Relaxed structures from a DFT study of the aqueous cleavage of the Ge-O bond of Ge(OH)2F-OGe(OH)3 (a cluster model of GeO2) by F⁻; 3 further explicit waters

They can include metastable forms and fragments. Learned potentials proposed many of the starting structures.

The reactants' complex (2 F, 2 Ge, 11 H and 9 O atoms, charge -1, singlet), relaxed in B3LYP-D4 in a continuum of water:
24
pbc="F F F"
O 1.741 -3.182 -1.176
Ge 1.25 -1.498 -0.918
O 2.467 -0.41 -1.573
O -0.325 -1.106 -1.64
O 1.148 -1.402 0.858
Ge 0.593 -0.116 1.931
O -1.167 -0.028 1.969
O 1.423 1.411 1.743
F 1.037 -0.719 3.523
F 1.983 1.938 -0.658
O -0.508 1.732 -1.507
O -2.048 2.089 0.675
O -2.257 -1.793 0.104
H 1.765 -3.42 -2.117
H 2.318 0.534 -1.25
H -1.08 -1.403 -1.057
H -1.508 0.818 1.537
H -1.484 2.019 -0.146
H 0.428 1.887 -1.215
H -1.796 2.929 1.088
H -1.954 -1.202 0.832
H 1.659 1.627 0.774
H -0.543 0.76 -1.639
H -3.14 -1.469 -0.135

The products' complex (2 F, 2 Ge, 11 H and 9 O atoms, charge -1, singlet), relaxed in B3LYP-D4 in a continuum of water:
24
pbc="F F F"
O 0.766 -3.817 1.749
Ge 0.346 -2.235 1.06
O 1.462 -1.868 -0.266
O 0.54 -1.189 2.473
O -1.335 -2.272 0.479
Ge -0.924 0.98 -1.618
O 0.762 0.362 -1.602
O -1.738 1.356 -3.172
F -1.552 -0.805 -1.754
F -0.397 2.735 -1.487
O -1.766 1.157 -0.025
O 0.218 1.442 1.832
O 2.331 1.834 0.091
H 0.657 -4.54 1.11
H 1.173 -1.066 -0.785
H 0.421 -0.228 2.261
H 1.361 0.996 -1.131
H -1.43 -1.784 -0.373
H -2.223 0.335 0.217
H -0.567 1.424 1.228
H -0.009 2.047 2.554
H -2.172 0.559 -3.515
H 1.63 1.802 0.784
H 2.446 2.775 -0.109

An intermediate (2 F, 2 Ge, 11 H and 9 O atoms, charge -1, singlet), relaxed in B3LYP-D4 in a continuum of water:
24
pbc="F F F"
O -1.334 1.363 2.807
Ge -0.404 1.211 1.299
O -1.423 1.406 -0.146
O 0.828 2.476 1.28
O 0.263 -0.415 1.422
Ge 0.845 -1.635 0.252
O 1.629 -3.067 0.982
O 0.654 -1.436 -1.53
F 2.508 -0.829 0.109
F -0.835 -2.513 0.294
O 0.316 1.207 -2.359
O -2.848 -0.866 -0.463
O 2.497 1.792 -0.739
H -1.752 2.235 2.897
H -2.005 0.606 -0.279
H 1.489 2.311 0.55
H 0.962 -3.749 1.162
H -3.584 -0.933 0.164
H 0.475 0.251 -2.19
H -2.187 -1.527 -0.155
H 1.787 1.691 -1.418
H -0.165 -1.872 -1.817
H -0.36 1.424 -1.682
H 2.643 0.871 -0.437

An intermediate (2 F, 2 Ge, 11 H and 9 O atoms, charge -1, singlet), relaxed in B3LYP-D4 in a continuum of water:
24
pbc="F F F"
O -2.723 0.517 2.471
Ge -1.335 -0.216 1.622
O -0.147 -0.833 2.8
O -2.14 -1.55 0.776
O -0.579 0.922 0.525
Ge 1.206 1.245 0.133
O 1.746 0.796 1.859
O 0.753 1.441 -1.653
F 2.998 1.428 -0.335
F 1.077 3.036 0.502
O 1.51 -0.82 -0.312
O -1.18 0.137 -2.941
O -0.605 -1.986 -1.438
H -2.449 1.199 3.105
H 0.696 -0.337 2.621
H -1.626 -1.816 -0.026
H 2.712 0.73 1.897
H -2.026 0.538 -2.692
H 1.699 -1.313 0.503
H -0.896 -1.282 -2.084
H -0.484 0.678 -2.47
H 1.555 1.585 -2.176
H 0.739 -1.291 -0.747
H -0.501 -2.807 -1.942

An intermediate (2 F, 2 Ge, 11 H and 9 O atoms, charge -1, singlet), relaxed in B3LYP-D4 in a continuum of water:
24
pbc="F F F"
O -0.066 -0.863 2.68
Ge -1.321 -0.34 1.564
O -2.137 -1.642 0.695
O -2.535 0.505 2.545
O -0.532 0.777 0.386
Ge 1.656 0.912 -0.118
O 1.574 -0.875 -0.596
O 1.071 1.364 -1.812
F 3.43 1.155 -0.493
F 1.464 2.677 0.409
O 1.962 0.451 1.66
O -1.499 0.598 -2.126
O -0.661 -2.019 -1.531
H 0.79 -0.423 2.392
H -1.632 -1.888 -0.127
H -3.363 0.659 2.06
H 1.873 -1.425 0.144
H -1.028 0.779 -0.482
H 2.095 1.258 2.181
H -1.409 -0.377 -2.136
H -0.567 0.907 -2.249
H 1.091 2.329 -1.899
H 0.211 -1.639 -1.225
H -0.466 -2.883 -1.922

A reactant or product on its own (1 F, 2 Ge, 5 H and 6 O atoms, singlet), relaxed in B3LYP-D4 in a continuum of water:
14
pbc="F F F"
O -2.41 1.305 -0.679
Ge -1.306 -0.068 -0.592
O -0.067 -0.122 -1.87
O -2.425 -1.432 -0.581
O -0.328 -0.014 0.893
Ge 1.42 -0.053 1.12
O 2.001 1.114 2.296
O 2.321 0.179 -0.37
F 1.769 -1.657 1.758
H -1.946 2.159 -0.701
H -0.418 -0.167 -2.775
H -1.972 -2.291 -0.551
H 1.644 0.965 3.189
H 1.718 0.082 -1.139
